Relaxed structures: amorphous Al51Si49 oxynitride with 49% N

A learned potential made each cell by melting and quenching, and DFT then relaxed it at 0 K.

A cell of the glass, with its volume free (Al21N29O30Si21), relaxed in r2SCAN+rVV10:
101
Lattice="10.3562 0 0 0 10.3562 0 0 0 10.3562" pbc="T T T"
Si 4.167 2.252 0.144
Al 9.413 3.239 0.342
O 0.933 5.762 0.391
Si 4.077 7.472 0.521
N 5.355 0.932 0.583
O 3.922 5.823 0.589
Al 2.393 4.627 0.772
N 0.526 2.406 0.99
O 3.832 3.442 1.279
O 9.229 4.686 1.339
Si 1.156 8.451 1.415
N 5.293 8.091 1.58
O 8.065 8.371 1.61
N 2.78 7.824 1.689
Al 4.943 4.845 1.757
N 6.613 5.421 1.905
O 9.269 0.461 2.028
Si 0.096 5.618 2.013
Si 0.451 1.137 2.066
Al 6.834 7.216 2.09
N 1.296 9.97 2.143
Si 5.386 0.743 2.321
N 0.326 7.309 2.412
N 1.654 4.859 2.509
Si 4.047 8.704 2.554
Si 8.418 9.58 2.578
N 3.885 0.008 2.752
O 8.062 2.788 2.844
Al 7.906 4.552 2.815
O 5.354 2.221 2.979
N 6.928 0.091 3.212
O 4.183 5.599 3.239
Al 2.397 6.492 3.172
Si 2.258 0.245 3.478
N 1.346 1.688 3.463
O 9.382 5.568 3.482
Al 1.687 3.453 3.763
Si 7.611 1.661 3.895
N 6.649 7.38 4.067
N 3.988 7.952 4.059
O 8.861 8.841 4.07
Si 5.071 6.651 4.18
Al 10.047 7.308 4.24
O 8.942 1.105 4.673
Al 4.825 2.166 4.658
O 3.244 3.103 4.653
N 7.434 4.611 4.842
Al 7.112 9.082 4.752
O 0.691 4.332 4.939
N 1.65 7.057 4.891
N 2.211 9.817 5.064
Al 9.311 4.6 5.214
N 6.673 2.086 5.254
Si 2.907 8.24 5.34
O 4.621 0.589 5.374
Al 7.366 6.316 5.528
O 5.116 5.945 5.629
N 9.405 6.415 5.945
Si 6.646 3.611 6.024
Al 1.186 5.693 6.079
Si 9.293 1.548 6.193
Si 3.224 3.196 6.334
O 0.309 0.799 6.433
O 9.363 3.172 6.363
O 6.993 9.752 6.416
Si 1.829 0.366 6.465
Al 5.836 0.872 6.564
N 4.918 3.232 6.576
N 3.87 7.987 6.733
N 2.396 4.544 6.827
O 2.595 1.748 6.875
Si 5.146 6.82 7.093
N 6.858 7.106 7.127
N 8.271 1.259 7.539
N 7.182 4.009 7.591
Al 8.678 7.154 7.606
O 1.738 9.541 7.736
N 9.293 8.927 7.914
Si 7.98 9.983 7.867
Al 8.633 3.053 8.173
Al 5.491 4.137 8.202
Al 2.87 8.19 8.226
O 5.368 0.804 8.273
Si 2.858 5.257 8.271
N 4.534 5.7 8.254
N 1.795 6.637 8.296
Si 0.286 9.507 8.812
O 9.442 6.319 8.93
O 10.186 3.321 9.028
O 0.301 0.651 9.262
O 7.12 9.949 9.305
O 2.507 4.149 9.436
Al 6.579 1.609 9.543
Si 0.533 6.715 9.468
N 4.081 8.484 9.542
Al 5.287 9.848 9.55
Al 1.157 2.146 9.634
O 5.294 3.036 9.568
O 2.86 1.611 9.876
O 7.954 2.59 9.939
N 0.702 8.368 10.07

A cell of the glass, with its volume free (Al21N27O29Si19), relaxed in r2SCAN+rVV10:
96
Lattice="10.2021 0 0 0 10.2021 0 0 0 10.2021" pbc="T T T"
N 8.574 1.588 0.14
N 9.288 5.428 0.395
Si 3.558 4.852 0.45
O 2.81 1.775 0.748
O 3.405 6.552 0.719
O 5.182 0.873 0.777
O 9.081 8.829 0.777
Al 0.678 4.664 0.907
Al 7.295 8.315 0.936
O 5.176 8.377 1.105
Al 7.044 1.266 1.168
O 0.375 3.04 1.573
Si 9.325 1.917 1.67
O 6.897 4.551 1.656
Si 8.212 5.487 1.769
Al 1.615 1.737 1.901
N 4.023 4.179 1.921
O 1.257 8.29 1.868
Si 5.308 9.79 1.885
Si 10.153 9.199 1.964
N 0.211 0.656 2.141
Al 2.267 6.936 2.119
N 6.949 9.835 2.149
O 7.515 6.923 2.29
O 1.569 5.305 2.366
N 7.933 2.178 2.574
Al 5.638 3.95 2.714
O 9.165 5.178 3.069
Al 2.732 4.195 3.219
O 4.271 9.976 3.174
O 9.308 8.771 3.367
O 2.38 2.243 3.495
O 3.337 7.185 3.461
N 5.56 2.39 3.755
Al 7.503 9.33 3.869
Al 4.101 1.391 4.114
Al 6.929 6.532 4.083
Al 4.476 8.34 4.132
Si 7.243 2.058 4.165
O 5.782 5.073 4.224
N 6.21 8.132 4.369
Si 9.716 5.658 4.575
N 1.48 9.579 4.62
N 0.744 6.897 4.676
Si 0.194 8.518 4.689
Al 1.378 1.173 4.868
N 3.128 4.79 4.94
N 7.53 0.574 4.958
Al 2.584 6.692 5.122
O 7.882 3.193 5.186
N 0.176 4.287 5.328
N 8.302 6.32 5.286
Si 4.785 4.647 5.531
N 3.202 1.029 5.736
N 10.01 1.535 5.666
N 3.78 8.07 5.815
N 9.196 8.862 5.898
Si 9.341 3.1 5.971
Si 8.815 0.361 6.1
Al 2.584 9.448 6.1
Al 1.702 4.44 6.268
O 5.029 5.89 6.589
Si 8.473 7.432 6.554
N 4.792 3.347 6.693
Si 5.122 8.047 6.94
Si 3.467 2.191 6.974
O 2.079 2.994 7.095
N 2.061 6.026 7.161
O 6.968 7.927 7.187
O 5.254 9.652 7.282
N 1.561 8.818 7.445
O 9.155 3.271 7.577
N 8.296 0.533 7.755
Al 3.729 5.854 7.901
N 9.484 6.923 7.937
Si 1.032 7.224 7.888
Al 6.826 9.673 7.982
O 7.443 5.23 8.31
Si 5.166 3.211 8.416
N 4.718 7.312 8.511
N 4.075 1.871 8.565
Al 8.209 2.264 8.602
O 6.566 2.714 8.971
Al 6.058 6.05 8.967
Si 1.653 9.203 9.1
N 4.635 4.725 9.221
Si 8.573 6.052 9.159
O 0.5 0.006 9.515
O 1.426 7.551 9.487
Al 8.956 10.102 9.569
O 7.148 9.496 9.683
N 3.176 9.601 9.76
O 7.289 6.938 9.94
Si 3.744 0.975 9.954
Al 3.999 8.008 10.03
O 2.075 4.513 10.076

A cell of the glass, with its volume free (Al21N29O30Si21), relaxed in r2SCAN+rVV10:
101
Lattice="10.4506 0 0 0 10.4506 0 0 0 10.4506" pbc="T T T"
O 9.89 4.46 0.131
N 0.11 1.317 0.611
O 6.676 4.073 0.794
Al 1.043 5.152 0.766
Si 9.329 8.782 1.1
O 8.444 10.197 1.198
Al 2.864 2.571 1.345
Al 10.107 2.973 1.28
O 1.421 3.544 1.335
N 2.948 6.276 1.261
O 8.41 7.511 1.309
N 3.542 8.82 1.254
O 5.096 0.665 1.396
Al 1.533 7.523 1.686
O 8.403 2.452 1.861
O 4.251 3.517 1.901
Al 0.849 0.426 1.989
Si 5.581 4.353 1.958
O 5.547 5.985 2.016
N 2.521 0.969 2.11
N 0.353 8.941 2.202
Si 3.778 10.335 2.18
O 0.564 6.053 2.317
Al 7.035 7.03 2.251
Al 4.231 7.276 2.287
Al 8.319 0.842 2.604
O 5.887 8.234 2.703
Al 8.194 3.642 3.194
N 10.038 3.757 3.294
O 6.472 4.096 3.384
N 10.065 0.607 3.514
O 6.953 0.426 3.645
O 7.843 6.298 3.619
Si 0.481 5.147 3.708
N 4.1 9.862 3.742
O 3.167 7.241 3.858
Si 10.398 9.39 3.9
Al 5.87 9.492 3.928
O 1.934 4.696 4.232
O 8.988 8.62 4.252
Al 9.977 2.237 4.49
O 8.203 2.477 4.501
Si 8.749 7.009 4.729
Al 3.048 8.837 4.751
Al 3.104 5.742 4.923
N 10.222 6.197 4.886
O 4.755 5.383 4.989
Al 6.83 1.502 5.138
Si 5.984 4.386 5.109
N 1.152 8.951 5.102
N 5.527 2.809 5.439
O 6.489 8.799 5.447
O 2.816 1.659 5.489
O 5.262 0.405 5.86
O 7.224 4.999 5.923
Si 4.368 1.763 6.012
Al 0.705 7.19 6.054
N 0.107 1.925 6.211
O 8.384 7.402 6.307
N 7.791 0.885 6.519
N 3.636 8.624 6.527
Al 7.925 9.259 6.504
N 2.237 6.128 6.637
Si 1.739 2.016 6.714
Al 5.349 9.272 6.75
Al 1.022 9.711 6.886
O 9.696 9.844 6.88
Si 9.355 1.065 7.11
N 2.388 3.416 7.387
Al 7.64 6.007 7.398
Si 2.769 7.582 7.494
O 4.253 1.758 7.664
N 1.836 0.627 7.817
Si 1.563 4.799 7.764
O 6.104 6.839 7.77
N 1.071 8.077 7.767
O 10.421 4.554 7.899
O 6.698 9.566 7.932
Al 7.15 0.869 8.304
Si 3.247 0.907 8.698
N 7.769 4.447 8.688
N 9.159 6.644 8.735
N 8.958 1.163 8.767
Al 3.551 3.681 8.903
N 3.616 7.373 9.019
Si 9.308 4.986 9.088
Si 5.269 6.447 9.064
Si 10.399 7.718 9.136
N 5.073 4.736 9.228
N 2.227 4.986 9.356
N 4.364 10.214 9.397
N 6.283 2.006 9.526
Si 6.528 3.771 9.601
N 3.482 2.12 10.002
N 9.884 9.155 9.954
Si 9.631 0.405 10.068
Si 2.592 6.453 10.097
Si 4.31 8.688 10.183
Si 5.007 1.215 10.322
O 5.606 7.608 10.268
N 0.994 7.065 10.357

A cell of the glass, with its volume free (Al22N30O30Si21), relaxed in r2SCAN+rVV10:
103
Lattice="10.5711 0 0 0 10.5711 0 0 0 10.5711" pbc="T T T"
Si 2.074 3.362 0.111
Si 9.192 7.154 0.075
Al 6.505 0.314 0.244
Si 7.883 2.972 0.198
Si 0.145 1.858 0.268
N 10.407 5.949 0.262
Al 5.845 6.551 0.264
O 8.292 10.001 0.388
O 2.985 10.202 0.37
O 4.648 5.246 0.623
N 1.752 1.853 0.912
O 4.861 7.998 0.902
N 5.15 1.104 1.106
N 9.31 2.37 1.059
N 2.147 4.701 1.141
N 6.755 3.597 1.291
Si 1.14 6.02 1.317
Al 3.37 1.006 1.465
N 9.234 7.858 1.639
O 2.057 7.374 1.687
Al 3.782 4.695 2.044
O 6.425 6.528 2.012
Si 8.534 9.409 1.998
Si 5.751 2.373 2.092
N 6.885 9.379 2.404
Al 7.016 4.952 2.494
Al 5.663 8.06 2.507
N 4.289 3.092 2.723
O 8.678 5.208 2.742
Al 8.766 1.832 2.781
Si 9.418 6.606 2.814
N 9.364 0.029 2.877
O 0.409 5.939 2.856
N 6.991 1.715 3.093
O 3.215 0.704 3.24
Si 2.784 7.488 3.182
N 3.761 6.071 3.319
O 3.818 8.801 3.253
Al 6.858 0.047 3.715
Al 3.163 2.472 4.075
O 6.223 4.948 4.105
O 9.059 7.404 4.15
O 1.952 3.875 4.225
Si 3.674 10.139 4.337
Al 10.375 0.476 4.358
Al 1.362 5.57 4.411
Si 5.019 6.007 4.441
O 5.704 7.533 4.448
N 9.443 2.212 4.615
N 1.786 7.387 4.55
O 1.282 1.441 4.678
N 5.326 10.403 4.87
O 7.725 9.503 5.12
Al 0.556 3.111 5.178
Si 9.094 8.559 5.318
N 10.478 9.511 5.345
O 0.124 4.962 5.491
Al 6.116 8.858 5.53
N 2.605 9.837 5.618
N 6.487 2.59 5.727
Si 8.201 2.667 5.716
Si 1.376 8.641 5.664
N 3.778 1.889 5.753
O 8.231 4.338 5.766
Si 5.35 1.349 5.995
Al 6.392 4.427 6.027
O 4.86 5.487 5.978
Al 2.225 1.038 6.281
Al 9.28 5.639 6.295
N 8.965 7.492 6.602
O 1.236 2.703 6.758
O 3.702 7.357 7.075
O 8.589 2.11 7.245
N 1.051 7.876 7.247
O 6.1 8.369 7.234
N 6.075 0.614 7.408
Al 5.259 6.588 7.517
N 6.7 5.376 7.63
Si 10.065 7.461 7.894
Si 2.481 7.475 8.087
Si 6.468 9.693 8.143
O 2.148 0.879 8.183
Si 7.54 1.283 8.177
N 9.61 5.728 8.177
Al 1.928 2.698 8.321
N 8.128 10.184 8.358
Si 7.867 5.535 8.79
O 2.258 6.216 9.08
O 2.781 8.81 9.07
O 4.872 6.603 9.247
N 3.16 3.538 9.381
N 9.824 8.269 9.425
Al 1.911 10.364 9.532
Al 10.208 4.657 9.558
O 5.708 9.639 9.623
Si 9.231 9.839 9.594
N 0.575 3.101 9.66
O 8.437 4.125 9.656
Al 3.639 5.288 9.729
N 7.286 1.726 9.781
O 0.042 0.268 9.943
N 7.629 6.635 10.078
Al 4.112 8.986 10.295

A cell of the glass, with its volume free (Al21N29O30Si21), relaxed in r2SCAN+rVV10:
101
Lattice="10.466 0 0 0 10.466 0 0 0 10.466" pbc="T T T"
N 5.174 0.28 0.088
N 6.781 8.456 0.193
Si 0.345 4.968 0.259
N 2.585 5.963 0.257
N 7.569 5.846 0.422
O 2.608 0.788 0.499
Al 1.121 1.817 0.517
O 1.505 3.627 0.608
Al 3.217 4.297 0.655
O 8.097 0.3 0.829
Si 4.159 1.42 0.753
O 4.34 7.594 0.763
Si 8.09 4.342 0.949
O 1.399 8.449 0.9
O 7.067 3.077 1.013
Al 5.199 9.16 1.024
Si 1.74 6.88 1.475
Al 7.422 7.305 1.515
N 0.382 5.914 1.715
Al 2.177 9.966 1.706
Al 7.437 1.56 1.756
O 0.783 0.77 2.015
O 4.484 4.784 1.963
N 4.422 1.976 2.384
Al 4.283 6.612 2.396
N 3.913 9.772 2.425
N 8.631 4.717 2.623
O 5.972 7.425 2.596
O 8.763 7.516 2.582
Si 9.574 6.143 2.832
O 2.599 7.093 2.783
Si 4.413 3.542 3.122
N 8.547 1.982 3.178
O 6.353 0.415 3.255
Si 4.645 0.537 3.346
O 2.789 3.785 3.329
Al 10.378 1.362 3.457
Si 8.999 3.532 3.818
N 0.216 3.174 3.98
O 4.372 6.419 4.196
Al 5.837 7.356 4.323
Al 7.743 0.8 4.358
O 10.188 6.266 4.356
O 9.349 10.427 4.367
N 5.418 3.562 4.486
Si 1.717 3.7 4.532
O 1.219 0.533 4.726
N 4.215 0.732 5.063
O 6.892 6.156 5.104
Si 6.612 4.532 5.223
N 8.168 3.85 5.271
O 0.662 8.614 5.295
O 2.024 5.12 5.496
Al 3.17 6.525 5.465
Si 10.464 10.079 5.509
Si 10.233 7.29 5.605
Si 2.552 1.061 5.713
N 5.987 8.497 5.663
N 2.288 2.699 5.777
O 8.857 7.978 6.012
Al 5.509 10.184 6.048
N 6.999 0.975 6.057
Al 5.53 2.389 6.134
O 3.129 8.116 6.251
Al 7.338 7.41 6.421
O 4.454 6.174 6.706
N 6.184 4.171 6.924
O 0.424 6.596 6.915
N 9.85 0.212 6.999
Al 1.936 3.969 7.037
Al 8.076 3.936 7.12
N 2.166 0.322 7.182
Al 4.87 7.879 7.195
Si 8.199 0.868 7.458
O 4.732 9.659 7.633
O 8.597 5.541 7.697
Al 2.727 9.104 7.681
N 4.99 1.757 7.826
Si 4.907 5.041 7.776
O 6.526 7.385 7.946
N 8.534 2.454 8.037
N 0.369 4.045 7.985
N 3.474 4.118 7.976
Si 0.717 0.314 8.128
Si 10.203 5.647 8.066
N 7.402 10.374 8.612
Si 4.08 2.764 8.709
O 3.533 7.84 8.73
O 1.172 9.221 8.71
Al 5.617 0.305 8.798
Si 9.895 2.898 8.953
N 0.402 1.502 9.324
N 5.096 5.754 9.328
N 0.179 6.287 9.561
Al 6.691 6.749 9.6
Al 0.315 8.121 9.843
Si 3.844 6.751 9.893
O 9.306 8.91 9.908
Si 7.913 9.673 10.109
N 4.015 2.859 10.337
N 9.521 3.817 10.444

A cell of the glass, with its volume free (Al21N27O29Si19), relaxed in r2SCAN+rVV10:
96
Lattice="10.2384 0 0 0 10.2384 0 0 0 10.2384" pbc="T T T"
N 9.382 5.725 0.001
Si 1.762 5.046 0.094
N 3.47 5.042 0.207
N 4.395 7.592 0.241
O 7.907 8.252 0.355
O 4.071 0.327 0.583
Al 5.957 1.007 0.629
Si 4.612 4.01 0.947
Si 0.304 1.008 0.966
N 1.913 1.763 1.193
O 5.941 4.984 1.26
O 0.513 9.645 1.319
Al 7.793 2.604 1.374
N 1.134 4.918 1.719
N 9.251 1.573 1.934
Al 9.421 5.305 1.862
O 6.145 2.307 2.021
Al 3.997 7.567 1.991
Al 7.267 8.269 1.977
N 6.724 10.103 1.993
Al 2.982 0.411 2.063
O 2.782 8.843 2.058
Al 1.864 3.243 2.323
N 3.787 3.615 2.518
N 8.192 3.998 2.46
Si 6.935 5.194 2.584
N 7.946 6.585 2.583
Si 1.242 9.064 2.7
O 5.477 7.999 2.846
Al 8.288 0.303 2.921
O 3.102 6.379 2.962
Si 1.368 5.972 3.201
N 0.68 7.569 3.16
O 8.666 8.846 3.169
Al 4.979 2.407 3.325
Al 5.546 9.712 3.338
N 4.193 0.717 3.459
N 1.61 0.172 3.621
O 0.591 2.947 3.723
O 9.975 5.59 3.671
Si 9.241 7.291 3.732
Al 8.99 2.891 3.812
Al 3.922 5.039 3.816
O 5.819 5.044 3.786
O 2.049 4.806 4.336
O 8.076 1.383 4.354
Si 2.848 0.713 4.598
O 2.801 2.367 4.857
O 5.777 2.746 4.867
Si 1.538 3.354 5.03
O 6.228 9.73 4.963
O 9.027 7.519 5.321
O 8.606 3.762 5.364
Al 6.62 1.269 5.503
Al 5.98 4.487 5.619
O 4.148 5.154 5.598
O 4.252 7.777 5.634
Al 5.943 8.119 5.826
O 3.12 0.069 6.025
N 6.619 6.334 6.133
N 0.819 3.228 6.511
Si 3.654 6.531 6.466
Si 9.54 3.96 6.656
O 2.062 6.663 6.677
Al 8.307 6.866 6.746
N 6.131 1.26 7.258
N 9.648 5.566 7.335
O 6.746 8.632 7.317
O 0.961 9.83 7.384
Si 2.548 0.066 7.541
N 6.122 4.132 7.462
Si 6.105 5.784 7.734
Al 0.806 6.788 7.863
N 8.463 0.301 7.969
N 4.472 6.366 7.995
Si 6.798 10.126 7.953
N 9.015 3.307 8.217
N 2.585 1.546 8.319
Al 1.11 2.573 8.259
O 3.353 9.18 8.365
Si 9.919 9.75 8.381
Al 5.903 2.673 8.485
N 9.712 8.024 8.535
N 7.508 6.194 8.679
Si 8.809 4.956 8.808
Si 8.655 1.741 8.918
O 1.892 6.451 9.347
O 1.226 3.835 9.446
O 6.014 9.996 9.425
N 10.202 1.07 9.476
Si 3.717 6.441 9.507
Si 8.592 7.214 9.646
Al 4.458 9.178 9.675
N 7.342 2.12 9.904
Al 3.216 1.779 9.965
N 4.785 2.709 10.058
